Relaxed structures: R-3m Y2C(10-14) on P63mc InN(10-10)

3 cells of Y2C(10-14) on 4 of InN(10-10), with [1-210] along [1-210]; the film is strained by +3.3% and −1.9% in the plane and −0.7% along its normal. The learned potential PET-MAD placed the film on the substrate, for up to three pairs of terminations. DFT then relaxed up to 6 Å on each side of the interface, with the rest of the substrate held and the rest of the film rigid, and the same atoms of each slab alone.

The interface (15 C, 64 In, 64 N and 30 Y atoms), relaxed in r2SCAN+rVV10:
173
Lattice="3.5404 0 0 0 22.8922 0 0 0 48" pbc="T T F"
N 1.769 3.538 6.615
N 1.769 9.261 6.615
N 1.769 14.984 6.615
N 1.769 20.707 6.615
In 1.768 5.551 6.904
In 1.768 11.274 6.904
In 1.768 16.997 6.904
In 1.768 22.72 6.904
In 0 2.881 7.546
In 0 8.604 7.546
In 0 14.327 7.546
In 0 20.05 7.546
N 3.539 0.724 7.63
N 3.539 6.447 7.63
N 3.539 12.17 7.63
N 3.539 17.893 7.63
N 3.54 3.559 9.664
In 3.539 5.714 9.732
N 3.54 9.282 9.664
In 3.539 11.437 9.732
N 3.54 15.005 9.664
In 3.539 17.16 9.732
N 3.54 20.728 9.664
In 3.539 22.884 9.732
N 1.769 0.715 10.691
In 1.77 2.888 10.681
N 1.769 6.438 10.691
In 1.77 8.611 10.681
N 1.769 12.161 10.691
In 1.77 14.334 10.681
N 1.769 17.884 10.691
In 1.77 20.057 10.681
In 1.77 0.011 12.736
N 1.77 3.566 12.736
In 1.77 5.734 12.736
N 1.77 9.289 12.736
In 1.77 11.457 12.736
N 1.77 15.012 12.736
In 1.77 17.18 12.736
N 1.77 20.735 12.736
N 0 0.705 13.758
In 0 2.872 13.758
N 0 6.428 13.758
In 0 8.595 13.758
N 0 12.151 13.758
In 0 14.318 13.758
N 0 17.874 13.758
In 0 20.041 13.758
In 0 0.011 15.803
N 0 3.566 15.803
In 0 5.734 15.803
N 0 9.289 15.803
In 0 11.457 15.803
N 0 15.012 15.803
In 0 17.18 15.803
N 0 20.735 15.803
N 1.77 0.705 16.825
In 1.77 2.872 16.825
N 1.77 6.428 16.825
In 1.77 8.595 16.825
N 1.77 12.151 16.825
In 1.77 14.318 16.825
N 1.77 17.874 16.825
In 1.77 20.041 16.825
In 1.77 0.011 18.869
N 1.77 3.566 18.869
In 1.77 5.734 18.869
N 1.77 9.289 18.869
In 1.77 11.457 18.869
N 1.77 15.012 18.869
In 1.77 17.18 18.869
N 1.77 20.735 18.869
N 0 0.705 19.891
In 0 2.872 19.891
N 0 6.428 19.891
In 0 8.595 19.891
N 0 12.151 19.891
In 0 14.318 19.891
N 0 17.874 19.891
In 0 20.041 19.891
In 0 0.011 21.935
N 0 3.566 21.935
In 0 5.734 21.935
N 0 9.289 21.935
In 0 11.457 21.935
N 0 15.012 21.935
In 0 17.18 21.935
N 0 20.735 21.935
N 1.77 0.705 22.957
In 1.77 2.872 22.957
N 1.77 6.428 22.957
In 1.77 8.595 22.957
N 1.77 12.151 22.957
In 1.77 14.318 22.957
N 1.77 17.874 22.957
In 1.77 20.041 22.957
In 1.771 11.415 24.921
In 1.77 0.023 25.039
N 1.77 3.555 25.05
In 1.772 5.733 25.007
N 1.771 9.28 24.983
N 1.77 15.021 25.011
In 1.77 17.178 24.95
N 1.77 20.724 25.072
N 0.001 12.144 25.868
In 0.001 8.622 25.96
In 0 14.275 25.973
N 0 17.84 26.003
In 3.54 2.893 26.091
N 0.002 6.466 26.056
In 3.54 20.012 26.091
N 3.54 0.68 26.171
In 0.001 16.739 27.808
N 0.002 9.45 27.949
In 0.002 11.672 27.88
In 0.008 6.026 28.133
N 0 14.615 28.131
N 3.538 3.792 28.166
In 3.539 22.715 28.177
N 3.539 20.494 28.323
In 1.767 2.815 28.948
In 1.772 8.938 29.016
N 1.771 17.23 29.042
In 1.768 19.398 29.013
N 1.771 12.043 29.223
N 1.769 0.631 29.328
N 1.779 6.588 29.478
In 1.77 14.324 29.484
Y 0 11.546 30.791
Y 3.53 4.653 30.88
Y 3.538 16.988 30.884
Y 3.535 1.202 31.119
C 1.763 3.114 31.224
C 1.771 9.724 31.192
Y 0 8.148 31.388
C 1.766 18.894 31.367
Y 3.537 20.411 31.37
Y 1.77 10.148 33.547
Y 1.768 14.722 33.517
C 3.538 16.416 33.497
Y 1.765 2.873 33.596
Y 1.768 18.155 33.624
C 3.535 1.207 33.696
C 3.539 8.499 33.741
Y 1.766 22.339 33.789
Y 1.768 6.78 33.897
Y 3.539 0.95 36.153
C 1.766 6.868 36.226
Y 3.539 8.581 36.153
C 1.766 14.499 36.226
Y 3.539 16.212 36.153
C 1.766 22.129 36.226
Y 3.535 5.152 36.299
Y 3.535 12.783 36.299
Y 3.535 20.414 36.299
Y 1.763 6.78 38.731
Y 1.763 14.411 38.731
Y 1.763 22.042 38.731
Y 1.76 3.339 38.768
C 3.527 5.057 38.783
Y 1.76 10.97 38.768
C 3.527 12.688 38.783
Y 1.76 18.6 38.768
C 3.527 20.319 38.783
C 1.75 3.158 41.168
Y 3.525 4.888 41.226
C 1.75 10.789 41.168
Y 3.525 12.518 41.226
C 1.75 18.42 41.168
Y 3.525 20.149 41.226
Y 3.527 1.564 41.362
Y 3.527 9.194 41.362
Y 3.527 16.825 41.362

The strained slab of R-3m Y2C(10-14) alone (15 C and 30 Y atoms), relaxed in r2SCAN+rVV10:
45
Lattice="3.5404 0 0 0 22.8922 0 0 0 24" pbc="T T F"
Y 0.005 4.695 6.881
Y 3.527 12.342 6.886
Y 0.003 19.975 6.886
Y 0.003 1.386 7.033
Y 3.53 9.035 7.032
Y 0.018 16.666 7.033
C 1.771 3.116 7.081
C 1.761 10.759 7.085
C 1.778 18.391 7.086
C 0 1.191 9.436
C 3.539 8.826 9.434
C 0.009 16.457 9.436
Y 1.771 2.915 9.467
Y 1.772 7.082 9.509
Y 1.767 10.553 9.471
Y 1.777 14.713 9.51
Y 1.781 18.184 9.471
Y 1.771 22.339 9.512
Y 0.005 1.05 11.923
Y 0.005 8.68 11.923
Y 0.005 16.311 11.923
C 1.773 6.967 11.996
C 1.773 14.598 11.996
C 1.773 22.229 11.996
Y 0.002 5.252 12.069
Y 0.002 12.882 12.069
Y 0.002 20.513 12.069
Y 1.767 3.438 14.538
Y 1.77 6.879 14.5
Y 1.767 11.069 14.538
Y 1.77 14.51 14.5
Y 1.767 18.7 14.538
Y 1.77 22.141 14.5
C 3.534 5.157 14.553
C 3.534 12.787 14.553
C 3.534 20.418 14.553
C 1.757 3.257 16.938
C 1.757 10.888 16.938
C 1.757 18.519 16.938
Y 3.532 4.987 16.996
Y 3.532 12.618 16.996
Y 3.532 20.248 16.996
Y 3.534 1.663 17.132
Y 3.534 9.294 17.132
Y 3.534 16.924 17.132
